Relaxed structures: TiNb4Ge3

Films of TiNb4Ge3 with (101) faces were cut to different thicknesses. Each has the bulk's composition, and bare surfaces. Indices refer to the conventional cell of the ordered crystal (I4/mcm). The in-plane lattice was held at the bulk's, and all atoms relaxed.

TiNb4Ge3 (I4/mcm), relaxed in PBEsol:
{"group": "I4/mcm", "cell": {"a": 10.119, "c": 5.016}, "sites": [["Ge", "4a", 0, 0, 0.25], ["Ge", "8h", 0.1608, 0.3392, 0.5], ["Nb", "16k", 0.0785, 0.2211, 0], ["Ti", "4b", 0, 0.5, 0.25]]}

The (101) surface of TiNb4Ge3 (I4/mcm), 4.5 Å film, relaxed in r2SCAN:
16
Lattice="7.6364 -0.0004 0 -0.8359 7.5905 0 0 0 16.7884" pbc="T T F"
Ge -0.357 7.238 6.863
Ge 3.4 6.133 7.004
Nb 1.006 2.188 7.051
Nb 5.69 0.775 7.211
Ge 6.332 3.374 7.326
Ti 3.645 3.611 7.395
Nb 1.052 4.98 7.605
Nb 2.764 0.381 8.348
Nb 5.708 5.711 8.44
Nb 7.42 1.112 9.184
Ti 4.826 2.482 9.393
Ge 2.14 2.719 9.462
Nb 2.782 5.318 9.578
Nb -0.171 3.905 9.737
Ge 4.235 7.55 9.784
Ge 0.356 6.445 9.925

The (101) surface of TiNb4Ge3 (I4/mcm), 4.5 Å film, relaxed in PBEsol:
16
Lattice="7.582 0.0001 0 -0.8295 7.5365 0 0 0 16.7884" pbc="T T F"
Ge -0.361 7.173 6.875
Ge 3.393 6.093 7.029
Nb 1.006 2.176 7.076
Nb 5.641 0.793 7.213
Ge 6.287 3.377 7.295
Ti 3.618 3.557 7.423
Nb 1.048 4.946 7.613
Nb 2.745 0.391 8.332
Nb 5.667 5.659 8.457
Nb 7.364 1.104 9.175
Ti 4.794 2.492 9.366
Ge 2.124 2.673 9.493
Nb 2.771 5.257 9.575
Nb -0.176 3.874 9.713
Ge 4.189 7.493 9.76
Ge 0.361 6.413 9.913

The (101) surface of TiNb4Ge3 (I4/mcm), 6.7 Å film, relaxed in r2SCAN:
24
Lattice="7.6364 -0.0004 0 -0.8359 7.5905 0 0 0 19.0355" pbc="T T F"
Nb 0.992 2.187 6.8
Ge 3.425 6.006 7.027
Ge -0.42 7.165 6.951
Ti 3.614 3.422 7.181
Nb 5.671 0.778 7.287
Nb 1.034 4.899 7.532
Ge 6.385 3.335 7.652
Nb 2.833 0.485 8.041
Nb 5.633 5.67 8.66
Ge 2.057 2.783 9.192
Nb 7.471 1.16 9.306
Ti 4.64 2.656 9.518
Ge 0.438 6.49 9.518
Nb 2.842 5.307 9.73
Ge 5.048 0.103 9.844
Nb -0.11 3.974 10.376
Nb 2.679 0.623 10.995
Ge 5.124 4.466 11.383
Nb 6.427 6.908 11.504
Nb 2.66 3.476 11.749
Ti 5.513 1.72 11.855
Ge 0.466 1.816 12.008
Ge 1.203 5.712 12.085
Nb 3.736 6.57 12.236

The (101) surface of TiNb4Ge3 (I4/mcm), 6.7 Å film, relaxed in PBEsol:
24
Lattice="7.582 0.0001 0 -0.8295 7.5365 0 0 0 19.0355" pbc="T T F"
Nb 1.005 2.169 6.807
Ge -0.423 7.105 6.959
Ge 3.41 5.964 7.055
Ti 3.595 3.386 7.216
Nb 5.628 0.778 7.288
Nb 1.029 4.856 7.549
Ge 6.354 3.31 7.672
Nb 2.806 0.481 8.045
Nb 5.602 5.626 8.675
Ge 2.036 2.758 9.207
Nb 7.417 1.152 9.298
Ti 4.614 2.646 9.518
Ge 0.436 6.445 9.518
Nb 2.822 5.268 9.737
Ge 5.007 0.095 9.829
Nb -0.114 3.953 10.361
Nb 2.66 0.612 10.99
Ge 5.084 4.448 11.363
Nb 6.374 6.86 11.487
Nb 2.646 3.449 11.747
Ti 5.462 1.714 11.819
Ge 0.462 1.812 11.98
Ge 1.186 5.664 12.077
Nb 3.706 6.543 12.228

The (101) surface of TiNb4Ge3 (I4/mcm), 9.0 Å film, relaxed in r2SCAN:
32
Lattice="7.6364 -0.0004 0 -0.8359 7.5905 0 0 0 21.2826" pbc="T T F"
Nb 0.956 2.249 6.932
Ge -0.419 7.254 6.917
Ge 3.429 6.073 6.968
Ti 3.595 3.49 7.196
Nb 5.667 0.812 7.313
Ge 6.333 3.418 7.531
Nb 1.067 4.986 7.522
Nb 2.847 0.494 8.097
Nb 5.616 5.751 8.597
Nb 7.479 1.185 9.318
Ge 2.113 2.784 9.272
Ti 4.671 2.655 9.431
Ge 0.4 6.55 9.504
Nb 2.872 5.346 9.633
Ge 5.067 0.095 9.998
Nb -0.147 3.987 10.133
Nb 2.654 0.609 11.149
Ge 5.076 4.5 11.285
Nb 6.435 6.84 11.65
Ge 1.271 5.636 11.778
Ti 5.472 1.941 11.851
Ge 0.393 1.812 12.011
Nb 2.664 3.41 11.965
Nb 3.691 6.435 12.686
Nb -0.34 4.102 13.186
Ge 3.81 1.178 13.752
Nb 0.604 7.2 13.76
Nb 4.476 3.784 13.97
Ti 6.548 1.105 14.087
Ge 5.878 6.113 14.315
Nb 1.551 2.346 14.351
Ge 2.09 4.932 14.366

The (101) surface of TiNb4Ge3 (I4/mcm), 9.0 Å film, relaxed in PBEsol:
32
Lattice="7.582 0.0001 0 -0.8295 7.5365 0 0 0 21.2826" pbc="T T F"
Nb 0.962 2.231 6.945
Ge -0.418 7.187 6.931
Ge 3.42 6.031 7.001
Ti 3.576 3.458 7.239
Nb 5.628 0.813 7.335
Nb 1.067 4.937 7.541
Ge 6.302 3.395 7.569
Nb 2.824 0.49 8.109
Nb 5.584 5.707 8.626
Nb 7.43 1.173 9.323
Ge 2.096 2.763 9.29
Ti 4.643 2.635 9.447
Ge 0.4 6.497 9.506
Nb 2.853 5.308 9.647
Ge 5.032 0.085 10
Nb -0.146 3.953 10.156
Nb 2.635 0.61 11.127
Ge 5.039 4.478 11.282
Nb 6.388 6.792 11.635
Ti 5.428 1.929 11.836
Ge 1.259 5.603 11.776
Ge 0.393 1.8 11.993
Nb 2.64 3.39 11.959
Nb 3.657 6.393 12.657
Nb -0.335 4.073 13.174
Ge 3.769 1.169 13.714
Nb 0.593 7.162 13.741
Nb 4.443 3.75 13.947
Ti 6.495 1.105 14.044
Nb 1.527 2.333 14.337
Ge 5.822 6.069 14.281
Ge 2.077 4.912 14.352

The (101) surface of TiNb4Ge3 (I4/mcm), 11.2 Å film, relaxed in r2SCAN:
40
Lattice="7.6364 -0.0004 0 -0.8359 7.5905 0 0 0 23.5297" pbc="T T F"
Nb 0.949 2.221 6.89
Ge -0.434 7.223 6.912
Ge 3.419 6.051 6.975
Ti 3.595 3.474 7.18
Nb 5.662 0.801 7.309
Ge 6.338 3.393 7.546
Nb 1.052 4.941 7.516
Nb 2.831 0.471 8.07
Nb 5.598 5.715 8.601
Ge 2.091 2.779 9.223
Nb 7.466 1.177 9.328
Ti 4.654 2.658 9.423
Ge 0.362 6.516 9.468
Nb 2.86 5.32 9.659
Ge 5.052 0.088 9.938
Nb -0.148 3.941 10.18
Nb 2.622 0.624 11.029
Ge 5.077 4.475 11.326
Nb 6.424 6.834 11.65
Ti 5.486 1.92 11.765
Ge 1.199 5.658 11.765
Nb 2.631 3.39 11.88
Ge 0.434 1.794 12.203
Nb 3.675 6.522 12.501
Nb -0.36 4.131 13.349
Ge 3.712 1.288 13.592
Nb 0.68 7.272 13.871
Ti 6.311 1.173 14.106
Ge 2.143 4.92 14.061
Nb 4.531 3.806 14.202
Ge 5.876 6.23 14.306
Nb 1.609 2.447 14.929
Nb 3.501 6.713 15.46
Ge 6.857 2.928 15.984
Nb 0.502 5.434 16.014
Nb 4.355 1.972 16.22
Ti 7.238 0.21 16.35
Ge 2.182 0.317 16.554
Ge 2.933 4.206 16.618
Nb 5.446 5.033 16.64

The (101) surface of TiNb4Ge3 (I4/mcm), 11.2 Å film, relaxed in PBEsol:
40
Lattice="7.582 0.0001 0 -0.8295 7.5365 0 0 0 23.5297" pbc="T T F"
Nb 0.962 2.2 6.914
Ge -0.432 7.156 6.936
Ge 3.41 6.006 7.011
Ti 3.581 3.439 7.228
Nb 5.622 0.796 7.337
Nb 1.053 4.894 7.539
Ge 6.309 3.363 7.592
Nb 2.81 0.466 8.09
Nb 5.569 5.668 8.636
Ge 2.075 2.756 9.25
Nb 7.417 1.166 9.342
Ti 4.626 2.638 9.448
Ge 0.365 6.464 9.479
Nb 2.843 5.28 9.674
Ge 5.018 0.076 9.952
Nb -0.146 3.909 10.211
Nb 2.604 0.624 11.029
Ge 5.038 4.446 11.335
Nb 6.375 6.783 11.641
Ti 5.447 1.906 11.765
Ge 1.197 5.625 11.765
Nb 2.611 3.362 11.889
Ge 0.435 1.778 12.195
Nb 3.654 6.476 12.501
Nb -0.362 4.102 13.319
Ge 3.675 1.279 13.578
Nb 0.673 7.223 13.856
Ti 6.264 1.17 14.082
Ge 2.122 4.89 14.051
Nb 4.495 3.783 14.187
Ge 5.831 6.184 14.28
Nb 1.591 2.439 14.893
Nb 3.474 6.664 15.44
Ge 6.801 2.923 15.938
Nb 0.486 5.402 15.991
Nb 4.324 1.958 16.193
Ti 7.174 0.219 16.301
Ge 2.163 0.33 16.518
Ge 2.897 4.173 16.594
Nb 5.4 5.017 16.616
